Relaxed structures from a DFT study of these cases:
- the reaction Ru(EtCp)2 → C14H17Ru* + H* (by C-H scission; Ru(EtCp)2 = bis(ethylcyclopentadienyl)ruthenium) on amorphous WO3 with 4.1 OH per nm² (a model of tungsten's native oxide)
- the reaction Ru(EtCp)2 → Ru(EtCp)* + EtCp* (Ru(EtCp)2 = bis(ethylcyclopentadienyl)ruthenium) on amorphous WO3 with 4.1 OH per nm² (a model of tungsten's native oxide)
- bis(ethylcyclopentadienyl)ruthenium adsorbed on amorphous WO3 with 4.1 OH per nm² (a model of tungsten's native oxide)
- the reaction O-H* + Ru(EtCp)2 → O-Ru(EtCp)* + EtCpH (Ru(EtCp)2 = bis(ethylcyclopentadienyl)ruthenium) on amorphous WO3 with 4.1 OH per nm² (a model of tungsten's native oxide)

They can include metastable forms and reference structures, such as a clean host or a free molecule. Learned potentials proposed many of the starting structures, and made any amorphous part.

A slab (C14H24O75RuW24), relaxed in r2SCAN+rVV10 with the first 41 atoms held:
138
Lattice="13 0 0 -6.5 11.2583 0 0 0 32.5" pbc="T T F"
O 9.265 6.312 6
O 4.03 7.802 6.834
O 5.082 1.396 6.901
O 6.802 7.093 6.996
W 8.525 6.497 7.505
O 9.619 2.319 7.848
W 5.19 7.299 7.954
O -4.59 11.031 8.09
O 8.461 4.839 8.161
O -3.351 7.589 8.39
W 5.209 1.922 8.495
O -0.436 8.037 8.541
O 4.078 3.421 8.591
O 6.772 2.964 8.651
O 0 2.267 8.779
O 4.562 5.848 8.786
O 1.914 5.646 9.039
W 8.707 3.062 9.056
O 5.324 8.605 9.173
O 6.236 0.538 9.312
O -2.498 9.728 9.434
O 3.776 1.086 9.534
O 7.17 6.813 9.628
W -1.751 8.041 9.59
W 3.144 4.679 9.686
W -3.952 10.958 9.659
O -5.116 9.355 10.006
O -2.032 6.262 10.066
O 8.383 1.628 10.191
O 9.856 3.882 10.182
O 2.038 3.284 10.321
W 0.402 2.379 10.408
O 1.269 0.734 10.642
W 6.707 8.163 10.662
O -0.513 4.042 10.75
W 7.045 0.512 11.014
O 11.819 1.503 11.228
O 2.555 7.682 11.188
O 1.342 10.29 11.179
O 3.686 5.254 11.291
O -0.996 8.367 11.286
W -1.933 4.957 11.427
O 5.699 9.833 11.412
O 5.241 7.291 11.645
O 5.367 0.207 11.751
O -3.499 10.399 11.778
O 9.226 5.67 12.017
W 11.573 0.003 12.223
O 7.694 7.828 12.197
W 3.578 7.043 12.366
O 7.258 1.648 12.546
O -1.019 6.071 12.46
O 3.183 1.692 12.667
O 3.414 11.027 12.669
O 10.641 3.691 12.823
W 3.866 0.158 12.948
O 0.499 2.933 13.072
W -0.888 8.175 13.198
O -2.738 7.734 13.268
W 8.735 6.719 13.368
O 0.962 8.721 13.404
O 2.392 5.981 13.506
O 3.562 8.461 13.583
O -1.405 9.747 13.745
O 12.474 0.125 13.764
O 7.233 5.815 14.09
O 5.265 0.941 14.235
O 4.65 5.85 14.167
W 6.783 1.86 14.358
O 8.594 2.872 14.438
O 6.074 3.458 14.441
W 2.231 9.679 14.394
O 7.919 0.011 14.493
O -3.738 10.889 14.517
W 10.16 3.683 14.593
O 9.739 5.502 14.631
W 0.649 3.279 14.752
O -0.639 7.144 14.847
O 2.531 3.501 14.914
O 8.308 8.113 14.875
H -1.431 6.608 15.019
O 10.809 1.809 15.094
O -1.013 4.036 15.161
W 3.061 5.325 15.152
H 0.44 5.917 15.347
O 3.957 10.427 15.323
W 6.078 5.447 15.491
W 11.742 0.377 15.643
O 0.389 1.753 15.641
O 1.053 5.157 15.55
W -4.611 9.735 15.608
O 1.791 8.992 15.916
O 6.726 10.351 16.019
O 4.43 4.683 16.241
H 2.293 7.558 16.219
O 6.997 1.75 16.274
O 2.893 6.759 16.273
O 6.174 6.909 16.35
H 7.44 0.995 16.677
H 7.007 3.43 16.712
O 9.692 3.837 16.746
O 7.151 4.406 16.712
H 8.765 4.212 16.84
O -3.75 9.601 17.074
H 10.295 4.385 17.261
O 11.552 0.636 17.468
H 2.92 9.008 17.92
H 0.808 10.215 17.979
H 8.484 0.223 18.356
H -5.816 10.2 18.498
C 11.967 0.384 18.724
C 1.085 10.971 18.717
H 6.77 0.434 18.788
H 4.931 7.453 18.767
H -1.322 3.531 18.865
C 3.2 8.85 18.949
H 9.708 1.967 18.962
C 6.54 10.782 19.135
C 4.273 8.027 19.401
C -1.969 3.477 19.745
H 10.288 4.278 19.693
C 10.357 2.104 19.83
C 11.37 1.011 19.873
Ru 4.664 10.096 19.987
C 2.573 9.454 20.086
C 1.366 10.338 20.075
H 0.492 9.749 20.38
H -1.34 3.662 20.617
C 6.615 10.888 20.555
H 9.722 2.054 20.718
C 4.317 8.113 20.826
H 1.488 11.116 20.835
C 12.099 0.53 21.004
C 3.272 8.992 21.247
H -5.671 10.376 21.181
H 5.016 7.603 21.471
H 11.919 0.819 22.028
H 3.036 9.256 22.267
